Relaxed surfaces of Ga2O3 (R-3m)

Miller indices refer to the conventional cell with roughly a = 3.0 Å, c = 41.5 Å. A slab's termination, or an adsorbate's site, needn't be the most stable one. Unless it was free, the lattice is the bulk crystal's, which may come from another functional.

A (0001) slab (4 Ga and 6 O atoms), relaxed in r2SCAN+rVV10:
10
Lattice="3.0408 0 0 -1.5204 2.6334 0 0 0 25.4256" pbc="T T F"
O 0 0 6.952
Ga 1.52 0.878 7.625
O 1.52 0.878 9.402
Ga 0 0 10.694
O 0 1.756 11.394
O 1.52 0.878 14.032
Ga 0 0 14.732
O 0 1.756 16.023
Ga 0 1.756 17.801
O 0 0 18.474

A (0001) slab (4 Ga and 6 O atoms), relaxed in r2SCAN+rVV10:
10
Lattice="3.0408 0 0 -1.5204 2.6334 0 0 0 25.164" pbc="T T F"
O 0 0 6.96
Ga 0 1.756 7.661
O 1.52 0.878 8.955
Ga 1.52 0.878 10.732
O 0 1.756 11.393
O 1.52 0.878 13.771
Ga 0 1.756 14.432
O 0 1.756 16.209
Ga 1.52 0.878 17.503
O 0 0 18.204

A (0001) slab (8 Ga and 12 O atoms), relaxed in r2SCAN+rVV10 with the first 10 atoms held:
20
Lattice="3.0408 0 0 -1.5204 2.6334 0 0 0 39.0169" pbc="T T F"
O 1.52 0.878 13.766
Ga 0 1.756 14.425
O 0 1.756 16.202
Ga 1.52 0.878 17.494
O 0 0 18.194
O 0 1.756 20.823
Ga 1.52 0.878 21.523
O 0 0 22.814
Ga 0 0 24.592
O 1.52 0.878 25.251
O 0 0 6.96
Ga 0 1.756 7.661
O 1.52 0.878 8.955
Ga 1.52 0.878 10.732
O 0 1.756 11.393
O 0 0 27.624
Ga 1.52 0.878 28.285
O 1.52 0.878 30.062
Ga 0 0 31.356
O 0 1.756 32.057
